Relaxed structures: VZn3Ga3

In VZn3Ga3, one Zn atom in 12 was replaced by Li, Al or Ni. All runs used one cell of 28 atoms, in which the atoms and the lattice relaxed.

Li substituting for Zn in VZn3Ga3 (R-3m), 1 in 12, relaxed in r2SCAN:
{"group": "C2/m", "cell": {"a": 11.007, "b": 10.511, "c": 7.553, "beta": 92.45}, "sites": [["Ga", "2c", 0, 0, 0.5], ["Ga", "2d", 0, 0.5, 0.5], ["Ga", "4e", 0.25, 0.25, 0], ["Ga", "8j", 0.1226, 0.126, 0.7505], ["Ga", "8j", 0.1253, 0.3765, 0.7525], ["Li", "2b", 0, 0.5, 0], ["V", "4h", 0, 0.2512, 0.5], ["V", "4i", 0.2443, 0, 0.9996], ["Zn", "2a", 0, 0, 0], ["Zn", "4f", 0.25, 0.25, 0.5], ["Zn", "8j", 0.125, 0.1261, 0.2511], ["Zn", "8j", 0.127, 0.3776, 0.2495]]}

Li substituting for Zn in VZn3Ga3 (R-3m), 1 in 12, relaxed in PBEsol:
{"group": "C2/m", "cell": {"a": 10.941, "b": 10.476, "c": 7.521, "beta": 92.3}, "sites": [["Ga", "2c", 0, 0, 0.5], ["Ga", "2d", 0, 0.5, 0.5], ["Ga", "4e", 0.25, 0.25, 0], ["Ga", "8j", 0.1231, 0.1259, 0.7502], ["Ga", "8j", 0.1245, 0.3764, 0.7532], ["Li", "2b", 0, 0.5, 0], ["V", "4h", 0, 0.251, 0.5], ["V", "4i", 0.2444, 0, 0.9996], ["Zn", "2a", 0, 0, 0], ["Zn", "4f", 0.25, 0.25, 0.5], ["Zn", "8j", 0.1251, 0.126, 0.251], ["Zn", "8j", 0.1267, 0.3775, 0.249]]}

Li substituting for Zn in VZn3Ga3 (R-3m), 1 in 12, relaxed in HSE06:
{"group": "C2/m", "cell": {"a": 11.113, "b": 10.557, "c": 7.591, "beta": 92.89}, "sites": [["Ga", "2c", 0, 0, 0.5], ["Ga", "2d", 0, 0.5, 0.5], ["Ga", "4e", 0.25, 0.25, 0], ["Ga", "8j", 0.123, 0.1259, 0.7504], ["Ga", "8j", 0.1245, 0.3765, 0.7538], ["Li", "2b", 0, 0.5, 0], ["V", "4h", 0, 0.251, 0.5], ["V", "4i", 0.2442, 0, 0.9995], ["Zn", "2a", 0, 0, 0], ["Zn", "4f", 0.25, 0.25, 0.5], ["Zn", "8j", 0.1251, 0.1261, 0.2511], ["Zn", "8j", 0.1262, 0.3775, 0.2477]]}

Al substituting for Zn in VZn3Ga3 (R-3m), 1 in 12, relaxed in r2SCAN:
{"group": "C2/m", "cell": {"a": 10.825, "b": 10.597, "c": 7.61, "beta": 92.22}, "sites": [["Al", "2b", 0, 0.5, 0], ["Ga", "2c", 0, 0, 0.5], ["Ga", "2d", 0, 0.5, 0.5], ["Ga", "4e", 0.25, 0.25, 0], ["Ga", "8j", 0.1255, 0.3737, 0.7475], ["Ga", "8j", 0.1257, 0.1244, 0.7497], ["V", "4h", 0, 0.2492, 0.5], ["V", "4i", 0.2469, 0.5, 0.9998], ["Zn", "2a", 0, 0, 0], ["Zn", "4f", 0.25, 0.25, 0.5], ["Zn", "8j", 0.125, 0.1245, 0.2496], ["Zn", "8j", 0.1253, 0.3735, 0.2529]]}

Al substituting for Zn in VZn3Ga3 (R-3m), 1 in 12, relaxed in PBEsol:
{"group": "C2/m", "cell": {"a": 10.772, "b": 10.56, "c": 7.578, "beta": 92.08}, "sites": [["Al", "2b", 0, 0.5, 0], ["Ga", "2c", 0, 0, 0.5], ["Ga", "2d", 0, 0.5, 0.5], ["Ga", "4e", 0.25, 0.25, 0], ["Ga", "8j", 0.1254, 0.1245, 0.75], ["Ga", "8j", 0.1263, 0.3738, 0.7466], ["V", "4h", 0, 0.2493, 0.5], ["V", "4i", 0.2468, 0.5, 0.9998], ["Zn", "2a", 0, 0, 0], ["Zn", "4f", 0.25, 0.25, 0.5], ["Zn", "8j", 0.1248, 0.1246, 0.2495], ["Zn", "8j", 0.1255, 0.3736, 0.2533]]}

Al substituting for Zn in VZn3Ga3 (R-3m), 1 in 12, relaxed in HSE06:
{"group": "C2/m", "cell": {"a": 10.903, "b": 10.642, "c": 7.661, "beta": 92.55}, "sites": [["Al", "2b", 0, 0.5, 0], ["Ga", "2c", 0, 0, 0.5], ["Ga", "2d", 0, 0.5, 0.5], ["Ga", "4e", 0.25, 0.25, 0], ["Ga", "8j", 0.1251, 0.3736, 0.7479], ["Ga", "8j", 0.1258, 0.1243, 0.7496], ["V", "4h", 0, 0.2492, 0.5], ["V", "4i", 0.2459, 0.5, 0.9999], ["Zn", "2a", 0, 0, 0], ["Zn", "4f", 0.25, 0.25, 0.5], ["Zn", "8j", 0.125, 0.3735, 0.2528], ["Zn", "8j", 0.1252, 0.1245, 0.2495]]}

Ni substituting for Zn in VZn3Ga3 (R-3m), 1 in 12, relaxed in r2SCAN:
{"group": "C2/m", "cell": {"a": 10.935, "b": 10.525, "c": 7.513, "beta": 92.28}, "sites": [["Ga", "2c", 0, 0, 0.5], ["Ga", "2d", 0, 0.5, 0.5], ["Ga", "4e", 0.25, 0.25, 0], ["Ga", "8j", 0.1131, 0.3763, 0.7697], ["Ga", "8j", 0.1268, 0.126, 0.7469], ["Ni", "2b", 0, 0.5, 0], ["V", "4h", 0, 0.2497, 0.5], ["V", "4i", 0.2454, 0, 0.9982], ["Zn", "2a", 0, 0, 0], ["Zn", "4f", 0.25, 0.25, 0.5], ["Zn", "8j", 0.1237, 0.3765, 0.2408], ["Zn", "8j", 0.128, 0.1243, 0.2515]]}

Ni substituting for Zn in VZn3Ga3 (R-3m), 1 in 12, relaxed in PBEsol:
{"group": "C2/m", "cell": {"a": 10.878, "b": 10.491, "c": 7.478, "beta": 92.13}, "sites": [["Ga", "2c", 0, 0, 0.5], ["Ga", "2d", 0, 0.5, 0.5], ["Ga", "4e", 0.25, 0.25, 0], ["Ga", "8j", 0.1137, 0.3762, 0.769], ["Ga", "8j", 0.1265, 0.1258, 0.7472], ["Ni", "2b", 0, 0.5, 0], ["V", "4h", 0, 0.2498, 0.5], ["V", "4i", 0.2456, 0, 0.9982], ["Zn", "2a", 0, 0, 0], ["Zn", "4f", 0.25, 0.25, 0.5], ["Zn", "8j", 0.1238, 0.3765, 0.2411], ["Zn", "8j", 0.1281, 0.1244, 0.2515]]}

Ni substituting for Zn in VZn3Ga3 (R-3m), 1 in 12, relaxed in HSE06:
{"group": "C2/m", "cell": {"a": 11.061, "b": 10.572, "c": 7.541, "beta": 92.7}, "sites": [["Ga", "2c", 0, 0, 0.5], ["Ga", "2d", 0, 0.5, 0.5], ["Ga", "4e", 0.25, 0.25, 0], ["Ga", "8j", 0.1128, 0.3767, 0.7713], ["Ga", "8j", 0.1266, 0.1263, 0.7473], ["Ni", "2b", 0, 0.5, 0], ["V", "4h", 0, 0.2494, 0.5], ["V", "4i", 0.2446, 0, 0.998], ["Zn", "2a", 0, 0, 0], ["Zn", "4f", 0.25, 0.25, 0.5], ["Zn", "8j", 0.1234, 0.3768, 0.2393], ["Zn", "8j", 0.1281, 0.1246, 0.2515]]}
